Relaxed point defects in In2SnSe (I-42d)

Each is one defect in a periodic cell, named by the atoms that it adds and removes. Nearby atoms may have rearranged, and its site needn't be the most stable one. Unless it was free, the lattice is the bulk crystal's, which may come from another functional.

One interstitial Sn atom (In24Se12Sn13, charge -1, atomic moments summing to 0.6 μB), relaxed in r2SCAN+rVV10:
49
Lattice="3.1701 -9.5102 -6.4794 3.1701 9.5102 -6.4794 9.5102 -3.1701 6.4794" pbc="T T T"
Sn 6.369 2.586 -10.254
Sn 6.326 -2.908 -9.984
Se 9.491 -0.327 -9.188
In 4.637 -4.337 -8.333
In 4.743 1.555 -8.188
In 7.65 -1.753 -7.82
Se 6.35 -5.83 -6.89
Se 12.598 -0.113 -6.491
Sn 3.299 3.284 -6.498
Sn 9.477 -3.215 -6.363
Se 6.108 -0.021 -6.314
Se 7.285 5.703 -5.62
In 14.169 -4.432 -4.995
In 7.84 1.623 -4.913
In 7.813 -4.749 -4.835
In 10.997 -1.546 -4.783
In 4.923 4.877 -4.802
In 5.947 -7.743 -4.738
In 4.445 -1.542 -4.644
Se 12.498 3.038 -3.493
Se 6.215 -3.155 -3.293
Sn 9.296 -6.432 -3.2
Se 12.491 -3.181 -3.168
Sn 9.348 0.025 -3.199
Se 6.323 3.164 -3.165
Sn 2.866 0.037 -2.883
In 4.412 -4.85 -2.064
In 11.128 -10.895 -1.837
In 2.007 -3.196 -1.674
In 11.054 1.584 -1.656
In 7.873 4.876 -1.677
In 10.823 -4.727 -1.567
In 7.717 -1.549 -1.58
In 4.661 1.766 -1.592
In 7.845 -8.08 -1.473
Sn 6.067 -6.308 -0.272
Sn 2.105 -0.753 -0.172
Se 9.548 3.348 -0.082
Sn 12.505 -6.277 0.034
Se 9.413 -3.022 0.015
Sn 6.265 0.168 0.076
Sn 12.49 -11.866 0.369
In 7.727 -4.758 1.408
In 7.929 1.845 1.532
In 11.041 -8.114 1.566
In 11.137 -1.477 1.671
In 4.491 -1.304 1.66
Sn 6.341 -3.076 3.148
Se 9.495 0.259 3.095

One interstitial Sn atom (In24Se12Sn13, charge -3, atomic moments summing to 0.5 μB), relaxed in r2SCAN+rVV10:
49
Lattice="3.1701 -9.5102 -6.4794 3.1701 9.5102 -6.4794 9.5102 -3.1701 6.4794" pbc="T T T"
Sn 6.31 -2.92 -9.94
Se 9.365 -0.177 -9.181
In 4.59 -4.331 -8.308
In 4.815 1.593 -8.241
In 4.907 6.116 -7.942
In 7.692 -1.736 -7.818
Se 6.453 -5.719 -6.942
Se 12.637 -0.106 -6.513
Sn 3.308 3.287 -6.543
Sn 9.539 -3.211 -6.384
Se 6.124 -0.016 -6.318
Sn 3.082 -8.713 -6.104
Se 7.204 5.588 -5.746
In 14.218 -4.42 -5.011
In 6.122 -7.731 -4.874
In 7.875 1.661 -4.949
In 7.87 -4.681 -4.793
In 11.046 -1.539 -4.788
In 4.887 4.833 -4.765
In 4.442 -1.497 -4.636
Sn 3.336 -6.938 -3.82
Se 12.425 3.069 -3.577
Se 6.233 -3.108 -3.298
Sn 9.283 -6.471 -3.203
Se 12.523 -3.177 -3.155
Sn 9.345 0.018 -3.233
Se 6.367 3.16 -3.148
Sn 2.816 0.034 -2.871
In 4.303 -4.733 -2.078
In 11.205 -10.952 -1.789
In 11.054 1.592 -1.707
In 7.966 4.856 -1.663
In 10.819 -4.746 -1.588
In 7.686 -1.478 -1.559
In 4.647 1.754 -1.633
In 7.819 -8.05 -1.399
Sn 6.019 -6.226 -0.325
Sn 2.181 -0.822 -0.154
Se 9.364 -3.038 -0.025
Se 9.56 3.289 -0.031
Sn 12.478 -6.267 0.077
Sn 6.134 0.129 0.125
In 7.64 -4.706 1.413
In 7.889 1.765 1.513
In 11.054 -8.131 1.637
In 11.134 -1.523 1.609
In 4.46 -1.441 1.785
Se 9.499 0.231 3.098
Sn 6.341 -2.999 3.191

Se in place of one In atom (In23Se13Sn12, charge +3), relaxed in r2SCAN+rVV10:
48
Lattice="3.1701 -9.5102 -6.4794 3.1701 9.5102 -6.4794 9.5102 -3.1701 6.4794" pbc="T T T"
Sn 6.358 0.048 -12.751
Sn 6.284 2.919 -9.826
Sn 6.485 -3.203 -9.729
Se 9.54 -0.41 -9.414
In 4.405 -4.582 -8.333
In 4.753 1.387 -8.04
In 7.897 -1.767 -7.809
Se 6.342 -5.859 -6.987
Sn 3.259 3.145 -6.483
Se 6.382 -0.046 -6.374
Sn 9.721 -3.357 -6.3
In 7.625 -4.736 -4.971
Se 4.738 -7.937 -4.89
In 7.994 1.597 -4.86
In 4.902 4.714 -4.911
In 4.677 -1.51 -4.826
In 11.145 -1.515 -4.786
In 14.152 -4.751 -4.65
Sn 9.436 -6.309 -3.415
Se 6.22 -3.174 -3.277
Se 6.454 3.196 -3.268
Sn 9.515 0.038 -3.158
Sn 3.116 0.082 -3.181
Se 12.572 -3.228 -3.136
In 7.81 -8.014 -1.761
In 4.758 -4.909 -1.715
In 11.267 1.6 -1.663
In 4.712 1.788 -1.676
In 11.042 -11.006 -1.571
In 10.799 -4.699 -1.602
In 7.797 -1.572 -1.649
In 8.041 4.699 -1.641
In 1.705 -1.563 -1.443
Se 9.507 -9.442 -0.025
Sn 6.432 -6.347 -0.021
Sn 12.554 -6.178 -0.034
Se 3.312 -3.239 -0.004
Se 9.412 -3.064 0.003
Sn 6.21 0.089 -0.047
Se 9.693 3.202 -0.014
In 7.946 1.679 1.427
In 11.142 -7.957 1.555
In 8.09 -4.839 1.63
In 11.072 -1.556 1.594
In 4.815 -1.599 1.711
Se 9.369 0.026 3.122
Sn 6.508 -3.246 3.228
Se 9.698 -6.32 3.302

Se in place of one In atom (In23Se13Sn12, charge +1, atomic moments summing to 1.2 μB), relaxed in r2SCAN+rVV10:
48
Lattice="3.1701 -9.5102 -6.4794 3.1701 9.5102 -6.4794 9.5102 -3.1701 6.4794" pbc="T T T"
Sn 6.402 -3.118 -9.794
Sn 6.137 2.984 -9.742
Se 9.595 -0.29 -9.518
In 4.689 -4.668 -8.246
In 7.949 -1.713 -7.981
In 4.671 1.399 -7.978
Se 6.417 -6.087 -6.793
Sn 9.593 -3.267 -6.351
Sn 15.744 -3.028 -6.376
Se 6.386 -0.047 -6.429
Sn 3.196 3.174 -6.438
In 7.795 -4.828 -4.892
In 7.959 1.611 -4.879
In 4.846 4.789 -4.91
Se 4.512 -7.887 -4.826
In 14.152 -4.707 -4.78
In 4.736 -1.558 -4.841
In 11.118 -1.536 -4.822
Sn 9.461 -6.418 -3.291
Se 6.278 -3.215 -3.273
Se 6.421 3.238 -3.299
Se 12.566 -3.212 -3.173
Sn 9.485 0.019 -3.2
Sn 3.195 0.05 -3.191
In 11.051 -10.956 -1.675
In 7.889 -8.075 -1.663
In 4.74 -4.901 -1.727
In 11.193 1.588 -1.663
In 4.788 1.756 -1.677
In 10.932 -4.78 -1.601
In 7.844 -1.618 -1.637
In 7.975 4.765 -1.618
In 1.665 -1.481 -1.444
Sn 6.411 -6.363 -0.051
Se 9.537 -9.477 0.039
Sn 12.68 -6.28 -0.048
Se 3.278 -3.214 -0.042
Se 9.48 -3.129 -0.006
Sn 6.278 0.051 -0.046
Se 9.606 3.194 -0.037
In 7.957 1.636 1.498
In 11.114 -7.864 1.603
In 8.023 -4.81 1.607
In 11.079 -1.594 1.638
In 4.805 -1.597 1.673
Sn 6.45 -3.221 3.224
Se 9.473 0.053 3.163
Se 9.623 -6.264 3.321

Se in place of one In atom (In23Se13Sn12, charge +2, atomic moments summing to 0.6 μB), relaxed in r2SCAN+rVV10:
48
Lattice="3.1701 -9.5102 -6.4794 3.1701 9.5102 -6.4794 9.5102 -3.1701 6.4794" pbc="T T T"
Sn 6.303 0.071 -12.815
Sn 6.418 -3.14 -9.816
Sn 6.255 2.929 -9.797
Se 9.532 -0.322 -9.459
In 4.597 -4.623 -8.292
In 4.703 1.389 -8.04
In 7.876 -1.732 -7.922
Se 6.349 -5.999 -6.829
Sn 3.233 3.169 -6.487
Sn 9.622 -3.274 -6.363
Se 6.36 -0.039 -6.408
Se 4.67 -7.96 -4.868
In 7.757 -4.786 -4.915
In 4.873 4.774 -4.936
In 4.711 -1.547 -4.823
In 11.096 -1.512 -4.822
In 7.931 1.609 -4.848
In 14.122 -4.708 -4.734
Sn 9.453 -6.394 -3.319
Se 6.266 -3.2 -3.267
Se 6.412 3.246 -3.272
Se 12.541 -3.207 -3.176
Sn 9.478 0.031 -3.181
Sn 3.169 0.069 -3.19
In 7.86 -8.038 -1.683
In 4.782 -4.916 -1.724
In 11.212 1.597 -1.676
In 4.731 1.79 -1.666
In 11.065 -10.976 -1.626
In 10.875 -4.748 -1.587
In 7.814 -1.589 -1.628
In 8.002 4.743 -1.612
In 1.707 -1.534 -1.457
Se 9.533 -9.479 0.018
Sn 6.411 -6.372 0.003
Sn 12.642 -6.244 -0.043
Se 3.318 -3.227 -0.031
Se 9.449 -3.099 0
Sn 6.236 0.09 -0.043
Se 9.632 3.195 -0.022
In 7.957 1.646 1.487
In 11.146 -7.926 1.569
In 8.061 -4.821 1.624
In 11.092 -1.576 1.605
In 4.814 -1.574 1.704
Sn 6.478 -3.239 3.236
Se 9.445 0.037 3.155
Se 9.673 -6.31 3.301

In in place of one Se atom (In25Se11Sn12, charge -3), relaxed in r2SCAN+rVV10:
48
Lattice="3.1701 -9.5102 -6.4794 3.1701 9.5102 -6.4794 9.5102 -3.1701 6.4794" pbc="T T T"
Sn 6.303 -0.014 -12.864
Sn 6.196 3.2 -9.653
Sn 6.472 -3.18 -9.629
In 4.656 1.386 -8.172
In 4.725 -4.694 -8.067
In 8.062 -1.433 -8.126
Sn 9.493 -3.241 -6.596
In 6.311 -0.056 -6.607
Se 6.31 -6.356 -6.483
Se 12.644 -0.052 -6.543
Se 6.342 6.312 -6.484
Sn 3.141 -3.126 -6.391
Sn 9.496 3.082 -6.289
In 7.914 -4.763 -4.882
In 4.952 -1.637 -4.852
In 10.943 -1.564 -4.947
In 4.698 4.711 -4.898
In 4.701 -7.845 -4.802
In 7.604 1.575 -4.845
In 14.269 -4.802 -4.715
Se 6.429 -9.482 -3.385
Se 12.522 -3.159 -3.381
Sn 3.161 -0.131 -3.304
Sn 9.494 0.174 -3.338
Sn 9.479 -6.343 -3.209
Se 6.353 -3.271 -3.146
Se 6.29 3.257 -3.135
In 8.023 -1.567 -1.729
In 4.687 1.552 -1.669
In 11.113 -11.131 -1.631
In 7.862 -7.92 -1.591
In 4.792 -4.88 -1.55
In 11.135 -4.755 -1.641
In 1.554 -1.568 -1.567
In 11.096 1.635 -1.623
In 8.017 4.681 -1.558
Sn 12.715 -0.003 -0.15
Sn 6.372 -0.023 -0.095
Se 9.584 -3.112 -0.045
Se 9.546 3.127 0.108
In 8.01 -4.702 1.526
In 4.801 -1.62 1.549
In 11.026 -7.941 1.56
In 11.178 -1.531 1.612
In 7.874 1.554 1.633
Se 9.505 -6.296 3.226
Sn 6.363 -3.218 3.211
Se 9.51 0.002 3.241

In in place of one Se atom (In25Se11Sn12, charge -2, atomic moments summing to 0.6 μB), relaxed in r2SCAN+rVV10:
48
Lattice="3.1701 -9.5102 -6.4794 3.1701 9.5102 -6.4794 9.5102 -3.1701 6.4794" pbc="T T T"
Sn 6.31 -0.003 -12.881
Sn 6.326 -3.231 -9.75
Sn 6.265 3.228 -9.707
In 7.837 -1.455 -8.252
In 4.807 1.348 -8.268
In 4.694 -4.741 -8.073
Sn 9.385 -3.107 -6.577
Sn 3.307 3.058 -6.588
Se 6.335 -6.347 -6.516
Se 12.655 -0.047 -6.535
Se 6.356 6.317 -6.459
Sn 3.133 -3.149 -6.404
In 6.337 -0.021 -6.395
Sn 9.559 3.126 -6.307
In 7.938 -4.775 -4.883
In 10.947 -1.511 -4.932
In 4.746 4.709 -4.907
In 4.734 -7.841 -4.85
In 14.191 -4.789 -4.824
In 4.923 -1.727 -4.813
In 7.706 1.698 -4.794
Se 12.525 -3.152 -3.386
Se 6.369 -9.486 -3.35
Sn 3.178 -0.17 -3.273
Sn 9.485 0.166 -3.282
Sn 9.503 -6.366 -3.217
Se 12.67 3.191 -3.216
Se 6.361 -3.31 -3.137
Se 6.292 3.298 -3.116
In 7.988 -1.588 -1.709
In 4.699 1.554 -1.682
In 11.13 -11.116 -1.645
In 7.867 -7.94 -1.6
In 11.126 -4.75 -1.636
In 11.149 1.556 -1.577
In 4.791 -4.873 -1.523
In 1.555 -1.593 -1.548
In 7.948 4.795 -1.543
Sn 6.361 -0.012 -0.088
Se 9.582 -3.113 -0.038
Se 9.504 3.135 0.014
In 11 -7.928 1.578
In 8.03 -4.683 1.577
In 4.789 -1.583 1.574
In 11.2 -1.596 1.625
In 7.901 1.549 1.612
Sn 6.354 -3.187 3.22
Se 9.534 -0.025 3.199

Se in place of one Sn atom (In64Se33Sn31, charge +2), relaxed in r2SCAN+rVV10:
128
Lattice="12.6802 12.6802 0 -12.6802 12.6802 0 0 12.6802 12.9587" pbc="T T T"
Se -0.002 0.005 0.001
Sn -6.333 6.351 0.005
Sn 0.002 6.386 0.004
Sn 6.341 6.353 0.002
Se -3.182 9.525 0.003
Se 3.159 9.511 0.005
Sn -6.313 12.691 0.012
Sn 0.002 12.691 0.004
Sn 6.314 12.701 0.008
Se 3.173 15.842 0.002
Se 9.54 15.819 0.014
Se -3.165 15.858 0.004
Sn 0.002 19 0
Se -3.135 22.222 0.004
Se 3.134 22.227 0.004
In -1.627 4.828 1.607
In -4.745 7.952 1.619
In 1.599 7.952 1.641
In -7.931 11.113 1.616
In -1.608 11.111 1.618
In 4.72 11.102 1.618
In -4.72 14.283 1.627
In 1.605 14.267 1.622
In 7.929 14.264 1.621
In -7.957 17.441 1.63
In -1.602 17.431 1.633
In 4.745 17.425 1.609
In -4.731 20.613 1.637
In 1.632 20.551 1.601
In -11.155 14.372 1.654
In -1.544 23.693 1.657
Se -9.568 12.712 3.149
Se 3.159 6.343 3.246
Sn -0.019 9.533 3.248
Sn 6.318 9.519 3.234
Se -3.171 12.684 3.244
Se 3.171 12.681 3.244
Sn -6.342 15.861 3.236
Sn 0.004 15.853 3.242
Sn 6.339 15.855 3.247
Se -3.163 19.02 3.245
Se 3.191 19.008 3.243
Se -3.121 25.337 3.17
Sn -6.348 9.534 3.251
Sn 12.534 15.878 3.285
Se 9.489 19.039 3.252
Sn 0.134 22.187 3.272
In -7.932 14.26 4.847
In -11.087 17.436 4.844
In -1.595 20.622 4.838
In -1.581 7.914 4.866
In -4.755 11.136 4.867
In 1.583 11.125 4.853
In 4.753 14.244 4.863
In -1.588 14.256 4.852
In -4.76 17.461 4.867
In 1.579 17.462 4.856
In 7.916 17.461 4.863
In -7.933 20.597 4.871
In 4.758 20.599 4.86
In -4.762 23.777 4.853
In 1.637 23.857 4.895
In -1.64 26.883 4.911
Sn -3.172 9.516 6.477
Sn 3.16 9.532 6.482
Se -6.33 12.696 6.503
Se -0.002 12.688 6.485
Sn -3.161 15.856 6.478
Sn 3.184 15.879 6.471
Sn 9.497 15.877 6.502
Se -12.675 19.006 6.47
Se -6.348 19.022 6.478
Se -0.016 19.035 6.458
Se 6.336 19.026 6.485
Sn -3.158 22.212 6.485
Sn 3.186 22.199 6.492
Se -6.358 25.354 6.5
Se -0.008 25.356 6.486
Sn 3.165 28.527 6.48
In -1.507 11.056 8.074
In -4.75 14.282 8.118
In 1.515 14.33 8.064
In -7.906 17.437 8.09
In -1.586 17.445 8.111
In 4.771 17.453 8.109
In -11.101 20.614 8.112
In -4.779 20.614 8.082
In 1.549 20.618 8.091
In 7.906 20.614 8.101
In -7.93 23.77 8.128
In -1.567 23.779 8.123
In 4.779 23.787 8.109
In -4.784 26.95 8.105
In 1.561 26.954 8.109
In -1.55 30.121 8.111
Sn 3.186 12.831 9.686
Se 6.354 15.877 9.726
Sn -3.177 19.048 9.722
Sn 3.15 19.034 9.713
Sn 9.514 19.042 9.715
Se -6.336 22.196 9.722
Se -0.002 22.188 9.726
Se 6.33 22.176 9.728
Sn 9.492 25.238 9.692
Sn -3.171 25.385 9.72
Sn 3.155 25.362 9.717
Se 0.003 28.532 9.729
Se 6.341 28.523 9.721
Sn 3.169 31.7 9.722
Se -0.029 15.802 9.801
Se 0.032 34.921 9.812
In -1.681 14.233 11.31
In -4.75 17.42 11.327
In 1.567 17.448 11.347
In -7.925 20.633 11.328
In -1.6 20.648 11.345
In 4.733 20.622 11.349
In -11 23.836 11.31
In -4.749 23.774 11.331
In 1.578 23.766 11.345
In -1.581 26.971 11.346
In 4.74 26.966 11.324
In 1.597 30.091 11.342
In 7.865 23.744 11.369
In -7.866 27 11.365
In -4.735 30.12 11.352
In -1.572 33.293 11.35
Se 3.127 15.821 12.952
